Relaxed structures from a DFT study of aniline adsorbed on bare amorphous InGaZnO4

They can include metastable forms and reference structures, such as a clean host or a free molecule. Learned potentials proposed many of the starting structures, and made any amorphous part.

A slab (C6Ga12H13In12NO51Zn12), relaxed in r2SCAN+rVV10 with the first 49 atoms held:
107
Lattice="10.829 0 0 0.3179 10.7511 0 0 0 32" pbc="T T F"
H 6.159 1.301 5.038
H 9.985 6.903 5
O 6.706 1.677 5.732
H 1.831 8.44 5.737
O 10.09 6.826 5.95
H 6.772 5.285 6.134
O 8.868 9.608 6.05
O 2.513 8.651 6.381
H 3.297 10.146 6.561
Zn 3.717 7.121 6.902
Zn 6.086 3.032 7.03
O 6.423 4.947 6.963
O 2.601 5.678 7.016
In 7.698 0.346 7.124
Zn 0.766 6.134 7.088
Ga 9.493 8.29 7.071
O 3.888 10.652 7.162
O 5.386 7.717 7.442
O 4.489 2.702 8.114
O 0.259 7.92 8.051
O 1.716 3.176 8.243
Zn 1.709 9.127 8.236
Ga 4.83 9.322 8.173
O 7.258 2.042 8.269
In 2.622 1.39 8.402
H 9.552 5.044 8.396
O 10.501 5.272 8.447
O 8.415 7.617 8.45
O 6.345 10.305 8.376
In 3.377 4.463 8.578
In 6.727 6.307 8.645
O 9.246 10.389 8.787
O 0.994 0.127 8.881
O 3.435 8.629 9.243
In 5.629 1.426 9.6
O 8.09 4.944 9.619
O 4.987 5.459 9.582
Ga 10.218 0.599 9.681
O 9.913 2.411 9.734
Zn 8.079 2.971 9.749
In 10.23 7.105 9.838
In 7.68 9.351 9.783
In 0.573 3.853 9.89
O 3.678 0.929 10.12
O 2.184 5.177 10.183
Zn 4.381 7.154 10.381
O 6.287 7.765 10.385
O 6.467 2.804 10.964
Zn 2.419 8.977 10.968
O 6.556 0.066 10.998
O 0.612 8.413 10.988
O 10.432 5.526 11.191
O 8.833 8.299 11.185
Zn 5.689 4.551 11.289
O 1.501 2.458 11.406
Ga 8.698 4.996 11.417
O 9.99 0.283 11.524
Ga 2.927 1.266 11.802
O 3.243 7.312 11.92
Ga 7.123 7.499 12.107
Ga 10.221 9.252 12.094
In 2.376 5.394 12.224
O 7.15 5.649 12.158
O 9.024 3.415 12.298
O 2.898 10.251 12.29
In 10.652 2.016 12.622
O 4.265 4.573 12.613
In 6.421 1.189 12.663
O 4.365 1.692 12.894
O 5.818 8.359 13.269
Zn 3.922 8.49 13.341
O 8.367 7.781 13.539
O 1.223 4.681 13.8
O 6.553 2.903 13.945
Ga 4.712 3.287 13.856
O 10.702 9.588 13.87
O 1.398 1.489 13.974
Ga 8.295 3.395 14.028
Zn 1.914 10.399 14.017
O 7.512 10.65 14.172
O 9.416 1.969 14.391
Ga 7.106 8.909 14.485
Zn 9.065 0.122 14.695
O 2.577 8.741 14.682
O 8.874 4.954 14.86
Zn 0.856 8.121 14.901
Ga 8.659 6.823 15.086
In 1.967 3.048 15.19
Ga 10.779 5.024 15.153
O 3.914 3.318 15.447
O 10.501 6.83 15.479
O 7.619 8.015 16.02
O 0.532 3.85 16.362
N 9.371 10.363 16.709
H 8.875 9.465 16.795
H 10.649 1.732 17.022
H 8.507 0.332 17.17
C 10.723 10.338 17.182
C 0.289 0.781 17.261
H 10.761 8.207 17.483
C 0.51 9.124 17.485
C 1.628 0.746 17.636
H 2.176 1.678 17.74
C 1.86 9.106 17.833
C 2.583 10.287 17.9
H 2.338 8.159 18.053
H 3.631 10.267 18.169

A slab (C6Ga12H13In12NO51Zn12), relaxed in r2SCAN+rVV10 with the first 49 atoms held:
107
Lattice="10.829 0 0 0.3179 10.7511 0 0 0 32" pbc="T T F"
H 6.159 1.301 5.038
H 9.985 6.903 5
O 6.706 1.677 5.732
H 1.831 8.44 5.737
O 10.09 6.826 5.95
H 6.772 5.285 6.134
O 8.868 9.608 6.05
O 2.513 8.651 6.381
H 3.297 10.146 6.561
Zn 3.717 7.121 6.902
Zn 6.086 3.032 7.03
O 6.423 4.947 6.963
O 2.601 5.678 7.016
In 7.698 0.346 7.124
Zn 0.766 6.134 7.088
Ga 9.493 8.29 7.071
O 3.888 10.652 7.162
O 5.386 7.717 7.442
O 4.489 2.702 8.114
O 0.259 7.92 8.051
O 1.716 3.176 8.243
Zn 1.709 9.127 8.236
Ga 4.83 9.322 8.173
O 7.258 2.042 8.269
In 2.622 1.39 8.402
H 9.552 5.044 8.396
O 10.501 5.272 8.447
O 8.415 7.617 8.45
O 6.345 10.305 8.376
In 3.377 4.463 8.578
In 6.727 6.307 8.645
O 9.246 10.389 8.787
O 0.994 0.127 8.881
O 3.435 8.629 9.243
In 5.629 1.426 9.6
O 8.09 4.944 9.619
O 4.987 5.459 9.582
Ga 10.218 0.599 9.681
O 9.913 2.411 9.734
Zn 8.079 2.971 9.749
In 10.23 7.105 9.838
In 7.68 9.351 9.783
In 0.573 3.853 9.89
O 3.678 0.929 10.12
O 2.184 5.177 10.183
Zn 4.381 7.154 10.381
O 6.287 7.765 10.385
O 6.467 2.804 10.964
Zn 2.419 8.977 10.968
O 6.56 0.063 11.012
O 0.612 8.415 10.991
O 10.432 5.529 11.192
O 8.835 8.298 11.176
Zn 5.697 4.552 11.282
O 1.513 2.45 11.391
Ga 8.696 5.006 11.414
O 9.992 0.289 11.528
Ga 2.932 1.26 11.803
O 3.239 7.303 11.922
Ga 7.122 7.516 12.111
Ga 10.214 9.255 12.083
In 2.374 5.377 12.229
O 7.153 5.663 12.164
O 9.014 3.41 12.269
O 2.908 10.242 12.29
In 10.667 2.047 12.61
O 4.268 4.563 12.594
In 6.411 1.157 12.692
O 4.359 1.674 12.913
O 5.814 8.402 13.249
Zn 3.914 8.481 13.342
O 8.375 7.816 13.536
O 1.199 4.614 13.761
O 6.541 2.88 13.942
Ga 4.698 3.291 13.851
O 10.699 9.595 13.864
O 1.38 1.473 13.974
Ga 8.276 3.386 13.994
Zn 1.901 10.386 13.994
O 7.532 10.633 14.257
O 9.406 1.971 14.362
Ga 7.086 8.881 14.518
Zn 9.1 0.126 14.634
O 2.556 8.73 14.684
O 8.87 4.926 14.82
Zn 0.824 8.111 14.887
Ga 10.782 5.02 15.105
Ga 8.616 6.778 15.052
In 1.963 2.971 15.266
O 3.909 3.365 15.436
O 10.467 6.817 15.43
O 7.455 7.838 15.982
O 0.532 3.917 16.372
H 8.323 0.274 17.034
H 10.111 2.026 16.966
C 10.354 0.978 17.112
C 9.69 10.738 17.088
C 0.862 0.621 17.301
N 1.851 1.632 17.3
H 9.246 8.641 17.252
C 10.028 9.391 17.256
C 0.538 9.048 17.428
C 1.526 10.03 17.443
H 0.813 8.012 17.592
H 2.565 9.747 17.566
H 2.749 1.33 17.656
H 1.533 2.476 17.77

A slab (C6Ga12H13In12NO51Zn12), relaxed in r2SCAN+rVV10 with the first 49 atoms held:
107
Lattice="10.829 0 0 0.3179 10.7511 0 0 0 32" pbc="T T F"
H 6.159 1.301 5.038
H 9.985 6.903 5
O 6.706 1.677 5.732
H 1.831 8.44 5.737
O 10.09 6.826 5.95
H 6.772 5.285 6.134
O 8.868 9.608 6.05
O 2.513 8.651 6.381
H 3.297 10.146 6.561
Zn 3.717 7.121 6.902
Zn 6.086 3.032 7.03
O 6.423 4.947 6.963
O 2.601 5.678 7.016
In 7.698 0.346 7.124
Zn 0.766 6.134 7.088
Ga 9.493 8.29 7.071
O 3.888 10.652 7.162
O 5.386 7.717 7.442
O 4.489 2.702 8.114
O 0.259 7.92 8.051
O 1.716 3.176 8.243
Zn 1.709 9.127 8.236
Ga 4.83 9.322 8.173
O 7.258 2.042 8.269
In 2.622 1.39 8.402
H 9.552 5.044 8.396
O 10.501 5.272 8.447
O 8.415 7.617 8.45
O 6.345 10.305 8.376
In 3.377 4.463 8.578
In 6.727 6.307 8.645
O 9.246 10.389 8.787
O 0.994 0.127 8.881
O 3.435 8.629 9.243
In 5.629 1.426 9.6
O 8.09 4.944 9.619
O 4.987 5.459 9.582
Ga 10.218 0.599 9.681
O 9.913 2.411 9.734
Zn 8.079 2.971 9.749
In 10.23 7.105 9.838
In 7.68 9.351 9.783
In 0.573 3.853 9.89
O 3.678 0.929 10.12
O 2.184 5.177 10.183
Zn 4.381 7.154 10.381
O 6.287 7.765 10.385
O 6.467 2.804 10.964
Zn 2.419 8.977 10.968
O 6.554 0.061 11.01
O 0.61 8.406 11.003
O 10.435 5.528 11.191
O 8.831 8.292 11.181
Zn 5.695 4.548 11.284
O 1.494 2.45 11.41
Ga 8.698 5.01 11.411
O 9.98 0.267 11.513
Ga 2.919 1.26 11.793
O 3.242 7.314 11.92
Ga 7.11 7.513 12.111
Ga 10.21 9.242 12.105
In 2.376 5.405 12.216
O 7.152 5.658 12.165
O 9.028 3.418 12.269
O 2.861 10.26 12.291
In 10.635 1.99 12.607
O 4.259 4.563 12.6
In 6.4 1.128 12.706
O 4.35 1.67 12.902
O 5.778 8.382 13.242
Zn 3.88 8.464 13.382
O 8.346 7.814 13.543
Ga 4.701 3.277 13.839
O 1.214 4.675 13.773
O 6.533 2.869 13.944
O 10.666 9.623 13.88
O 1.353 1.494 14.006
Ga 8.271 3.369 13.976
Zn 1.891 10.402 14.014
O 9.355 1.92 14.325
O 7.477 10.613 14.273
Ga 7.035 8.862 14.523
O 2.529 8.745 14.705
Zn 9.041 0.094 14.759
O 8.856 4.902 14.835
Zn 0.759 8.223 15.029
Ga 10.763 5.063 15.087
Ga 8.572 6.761 15.05
In 1.958 3.075 15.159
O 3.902 3.329 15.431
O 10.419 6.829 15.434
O 7.385 7.794 15.974
O 0.541 3.928 16.34
H 8.014 0.054 17.089
H 10.118 3.047 17.11
H 9.232 8.541 17.128
C 9.411 10.666 17.052
H 8.487 2.435 17.193
C 9.932 9.367 17.159
C 9.941 1.041 17.258
C 0.47 9.153 17.293
C 0.507 0.801 17.369
N 9.466 2.288 17.379
C 1.323 10.271 17.388
H 1.159 1.651 17.542
H 0.853 8.156 17.483
H 2.389 10.115 17.505
